Relaxed structures from a DFT study of Cl substituting for Ni at the Σ7 (321)[-111] symmetric tilt grain boundary in CsCl-type NiAl

They can include metastable forms and reference structures, such as a clean host or a free molecule. Learned potentials proposed many of the starting structures, and made any amorphous part.

A slab (Al102ClNi101), relaxed in r2SCAN with the first 30 atoms held:
204
Lattice="8.267 -6.1864 0 6.6136 6.1864 0 0 0 38.38" pbc="T T F"
Al 2.469 1.008 17.353
Al 7.429 1.008 17.353
Al 12.389 1.008 17.353
Ni 3.372 -1.266 17.664
Ni 8.333 -1.266 17.664
Ni 13.293 -1.266 17.664
Al 5.861 -1.213 17.665
Al 10.822 -1.213 17.665
Al 7.515 4.973 17.665
Ni 8.164 -5.253 17.869
Ni 4.858 0.933 17.869
Ni 9.818 0.933 17.869
Al 9.157 -3.253 18.703
Ni 6.627 -3.219 18.742
Al 5.85 2.933 18.703
Al 10.81 2.933 18.703
Ni 3.32 2.967 18.742
Ni 8.281 2.967 18.742
Ni 4.914 -1.077 19.807
Ni 9.875 -1.077 19.807
Al 2.439 -1.022 19.806
Al 7.399 -1.022 19.806
Al 12.36 -1.022 19.806
Ni 6.568 5.109 19.807
Al 7.417 -4.951 20.29
Al 4.11 1.235 20.29
Al 9.071 1.235 20.29
Ni 1.628 1.28 20.394
Ni 6.588 1.28 20.394
Ni 11.548 1.28 20.394
Al 2.546 0.943 6.488
Al 7.506 0.943 6.488
Al 12.466 0.943 6.488
Ni 8.287 -5.304 6.647
Ni 4.98 0.883 6.647
Ni 9.941 0.883 6.647
Al 5.888 -1.258 7.115
Al 10.848 -1.258 7.114
Al 7.542 4.929 7.115
Ni 3.403 -1.179 7.312
Ni 8.363 -1.179 7.312
Ni 13.323 -1.179 7.312
Al 9.189 -3.422 7.821
Al 5.882 2.764 7.821
Al 10.842 2.764 7.821
Ni 6.74 -3.413 7.937
Ni 3.433 2.773 7.938
Ni 8.393 2.773 7.938
Al 4.208 0.54 8.791
Al 9.168 0.54 8.791
Al 14.129 0.54 8.791
Ni 1.72 0.553 8.776
Ni 6.68 0.553 8.776
Ni 11.64 0.553 8.776
Al 2.571 -1.677 9.488
Ni 5.059 -1.708 9.464
Al 7.531 -1.677 9.488
Ni 10.019 -1.708 9.464
Al 12.491 -1.677 9.488
Ni 6.713 4.478 9.464
Al 5.895 -3.88 10.235
Al 2.589 2.306 10.235
Al 7.549 2.306 10.235
Ni 8.39 -3.879 10.258
Ni 5.084 2.307 10.258
Ni 10.044 2.307 10.258
Al 0.907 0.08 11.031
Ni 3.385 0.081 11.032
Al 5.867 0.08 11.031
Ni 8.345 0.081 11.032
Al 10.828 0.08 11.031
Ni 13.305 0.081 11.032
Al 4.228 -2.115 11.799
Ni 6.705 -2.129 11.773
Al 9.189 -2.115 11.799
Ni 11.665 -2.129 11.773
Al 5.882 4.072 11.799
Ni 8.358 4.057 11.773
Ni 9.999 -4.316 12.545
Ni 6.692 1.87 12.545
Ni 11.652 1.87 12.544
Al 7.527 -4.33 12.554
Al 4.22 1.856 12.554
Al 9.18 1.856 12.554
Al 2.592 -0.36 13.29
Al 7.552 -0.36 13.29
Al 12.512 -0.36 13.29
Ni 5.08 -0.337 13.336
Ni 10.04 -0.337 13.335
Ni 6.733 5.85 13.336
Al 5.884 -2.558 14.078
Ni 8.364 -2.602 14.127
Al 10.845 -2.558 14.078
Ni 5.058 3.585 14.127
Al 7.538 3.629 14.078
Ni 10.018 3.585 14.127
Ni 6.634 -4.76 14.834
Ni 3.327 1.426 14.835
Ni 8.287 1.427 14.834
Al 9.156 -4.796 14.897
Al 5.849 1.391 14.897
Al 10.81 1.39 14.897
Ni 1.854 -0.791 15.539
Ni 6.814 -0.79 15.54
Ni 11.774 -0.791 15.539
Al 4.277 -0.73 15.575
Al 9.237 -0.73 15.575
Al 5.93 5.457 15.575
Ni 5.026 -3.039 16.346
Ni 9.986 -3.038 16.346
Ni 6.679 3.149 16.346
Al 7.508 -3.149 16.428
Al 4.201 3.037 16.428
Al 9.161 3.037 16.428
Al 4.008 -2.751 21.325
Ni 6.446 -2.783 21.259
Al 8.968 -2.752 21.328
Ni 11.404 -2.781 21.262
Al 5.659 3.438 21.325
Ni 8.097 3.41 21.259
Al 0.785 -0.499 21.993
Ni 3.282 -0.477 21.964
Al 5.745 -0.504 21.989
Ni 8.238 -0.48 21.968
Al 10.705 -0.504 21.994
Ni 13.203 -0.477 21.969
Ni 8.156 -4.516 22.736
Ni 4.847 1.669 22.718
Al 7.34 1.669 22.744
Ni 9.804 1.673 22.729
Al 2.382 1.668 22.755
Al 12.302 1.667 22.753
Ni 4.89 -2.285 23.538
Al 7.354 -2.291 23.515
Al 12.312 -2.29 23.514
Ni 6.543 3.903 23.539
Al 9.007 3.904 23.512
Ni 9.849 -2.295 23.551
Ni 1.59 -0.082 24.291
Al 4.061 -0.078 24.288
Ni 6.551 -0.088 24.278
Al 9.023 -0.085 24.287
Ni 11.51 -0.092 24.292
Al 13.983 -0.079 24.303
Al 5.696 2.117 25.024
Ni 8.183 2.122 25.031
Al 10.656 2.12 25.03
Ni 6.526 -4.061 25.053
Al 9.007 -4.07 25.059
Ni 3.222 2.119 25.059
Ni 8.193 -1.856 25.81
Al 10.667 -1.862 25.838
Ni 3.231 -1.841 25.807
Al 5.712 -1.844 25.826
Ni 4.879 4.324 25.808
Al 7.364 4.344 25.827
Ni 8.185 -5.821 26.628
Al 2.398 0.365 26.597
Ni 4.876 0.366 26.591
Al 7.358 0.358 26.574
Ni 9.829 0.359 26.587
Al 12.319 0.356 26.586
Ni 4.845 -3.615 27.31
Al 7.342 -3.618 27.346
Ni 6.502 2.56 27.297
Al 8.989 2.573 27.319
Ni 9.811 -3.637 27.39
Al 4.031 2.566 27.357
Al 4.055 -1.394 28.13
Ni 6.549 -1.396 28.133
Al 9.015 -1.406 28.122
Ni 11.491 -1.409 28.129
Al 5.698 4.775 28.116
Ni 8.194 4.805 28.133
Ni 3.235 0.787 28.924
Al 5.707 0.813 28.868
Ni 8.19 0.779 28.877
Al 10.662 0.805 28.862
Ni 13.167 0.778 28.883
Al 9.022 -5.378 28.977
Al 7.325 3.015 29.545
Al 5.661 -3.168 29.56
Ni 8.156 -3.142 29.629
Ni 9.793 3.018 29.57
Al 10.627 -3.192 29.659
Ni 4.811 3.054 29.651
Ni 9.853 -0.954 30.4
Ni 6.508 5.199 30.395
Al 2.362 -0.931 30.511
Ni 4.876 -0.926 30.456
Al 7.316 -0.914 30.529
Al 12.297 -0.933 30.508
Ni 6.584 1.325 31.043
Ni 11.472 1.29 31.039
Al 7.316 -5 31.206
Al 4.164 1.249 31.177
Al 9.032 1.196 31.253
Ni 6.467 -2.856 31.701
Ni 8.14 3.361 31.687
Ni 11.538 -2.804 31.818
Al 4.018 -2.769 31.861
Al 8.897 -2.632 31.873
Al 5.745 3.435 31.913
Cl 10.208 -3.107 33.613
